Relaxed surfaces of V5Ge3 (I4/mcm)

Miller indices refer to the conventional cell with roughly a = 9.5 Å, c = 4.8 Å. A slab's termination, or an adsorbate's site, needn't be the most stable one. Unless it was free, the lattice is the bulk crystal's, which may come from another functional.

A (101) slab with H added as an adsorbate (12 Ge, 1 H and 20 V atoms), relaxed in RPBE with the first 17 atoms held:
33
Lattice="7.2426 0 0 0.8225 7.1957 0 0 0 22.6147" pbc="T T F"
Ge 2.033 1.804 6.422
Ge 5.576 0.758 6.512
V 1.439 4.26 6.584
V 6.305 5.425 6.868
Ge 3.619 5.453 6.912
V 4.292 2.997 6.971
V 1.351 6.822 7.153
V 6.946 2.681 7.611
V 3.53 0.339 8.124
V 2.638 3.296 8.731
V 5.208 4.665 8.863
Ge 7.719 4.741 8.88
Ge 1.246 1.209 8.951
V 6.985 7.165 9.051
Ge 4.851 2.166 9.451
V 2.645 5.946 9.513
V 7.065 2.717 10.601
Ge 4.857 6.496 10.662
V 2.721 1.491 11.062
Ge 0.4 0.259 11.159
Ge 1.997 3.92 11.256
V 4.5 4 11.252
V 7.068 5.366 11.376
V 5.353 1.137 11.969
V 2.753 5.993 12.509
V 1.143 1.813 12.99
V 5.431 5.629 13.139
Ge 6.099 3.188 13.199
V 3.43 3.191 13.285
V 0.98 4.451 13.529
Ge 3.352 0.661 13.569
Ge 7.672 6.884 13.685
H 1.855 3.017 14.291

A (101) slab with N added as an adsorbate (12 Ge, 1 N and 20 V atoms), relaxed in RPBE with the first 17 atoms held:
33
Lattice="7.2426 0 0 0.8225 7.1957 0 0 0 22.6147" pbc="T T F"
Ge 2.033 1.804 6.422
Ge 5.576 0.758 6.512
V 1.439 4.26 6.584
V 6.305 5.425 6.868
Ge 3.619 5.453 6.912
V 4.292 2.997 6.971
V 1.351 6.822 7.153
V 6.946 2.681 7.611
V 3.53 0.339 8.124
V 2.638 3.296 8.731
V 5.208 4.665 8.863
Ge 7.719 4.741 8.88
Ge 1.246 1.209 8.951
V 6.985 7.165 9.051
Ge 4.851 2.166 9.451
V 2.645 5.946 9.513
V 7.065 2.717 10.601
Ge 4.866 6.499 10.723
V 2.707 1.482 11.059
Ge 0.367 0.257 11.169
V 4.55 3.985 11.223
Ge 1.995 3.91 11.319
V 7.055 5.326 11.376
V 5.364 1.207 11.982
V 2.773 6.048 12.518
V 1.12 1.857 12.956
Ge 6.274 3.345 13.165
V 3.565 3.225 13.252
V 5.03 5.548 13.389
Ge 3.327 0.78 13.611
Ge 7.541 6.869 13.655
V 1.359 4.579 13.825
N 3.235 4.902 14.123

A (101) slab with N added as an adsorbate (12 Ge, 1 N and 20 V atoms), relaxed in RPBE with the first 17 atoms held:
33
Lattice="7.2426 0 0 0.8225 7.1957 0 0 0 22.6147" pbc="T T F"
Ge 2.033 1.804 6.422
Ge 5.576 0.758 6.512
V 1.439 4.26 6.584
V 6.305 5.425 6.868
Ge 3.619 5.453 6.912
V 4.292 2.997 6.971
V 1.351 6.822 7.153
V 6.946 2.681 7.611
V 3.53 0.339 8.124
V 2.638 3.296 8.731
V 5.208 4.665 8.863
Ge 7.719 4.741 8.88
Ge 1.246 1.209 8.951
V 6.985 7.165 9.051
Ge 4.851 2.166 9.451
V 2.645 5.946 9.513
V 7.065 2.717 10.601
Ge 4.841 6.498 10.645
V 2.726 1.509 11.098
Ge 0.418 0.276 11.194
Ge 1.98 3.935 11.235
V 4.487 4.007 11.226
V 7.044 5.386 11.347
V 5.345 1.107 11.928
V 2.766 5.958 12.503
Ge 6.075 3.156 13.128
V 5.388 5.57 13.104
V 1.101 1.706 13.203
V 3.433 3.165 13.314
Ge 3.406 0.586 13.515
V 0.934 4.389 13.54
Ge 7.652 6.826 13.699
N 1.87 3.031 14.329

A (101) slab (12 Ge and 20 V atoms), relaxed in RPBE with the first 17 atoms held:
32
Lattice="7.2426 0 0 0.8225 7.1957 0 0 0 22.6147" pbc="T T F"
Ge 2.033 1.804 6.422
Ge 5.576 0.758 6.512
V 1.439 4.26 6.584
V 6.305 5.425 6.868
Ge 3.619 5.453 6.912
V 4.292 2.997 6.971
V 1.351 6.822 7.153
V 6.946 2.681 7.611
V 3.53 0.339 8.124
V 2.638 3.296 8.731
V 5.208 4.665 8.863
Ge 7.719 4.741 8.88
Ge 1.246 1.209 8.951
V 6.985 7.165 9.051
Ge 4.851 2.166 9.451
V 2.645 5.946 9.513
V 7.065 2.717 10.601
Ge 4.859 6.498 10.663
V 2.726 1.5 11.062
Ge 0.401 0.258 11.164
Ge 1.991 3.922 11.235
V 4.504 3.998 11.249
V 7.069 5.368 11.385
V 5.358 1.128 11.99
V 2.762 5.983 12.508
V 1.116 1.843 12.961
V 5.418 5.672 13.145
V 3.404 3.245 13.247
Ge 6.091 3.215 13.198
V 1.032 4.407 13.534
Ge 3.312 0.713 13.601
Ge 7.677 6.864 13.692
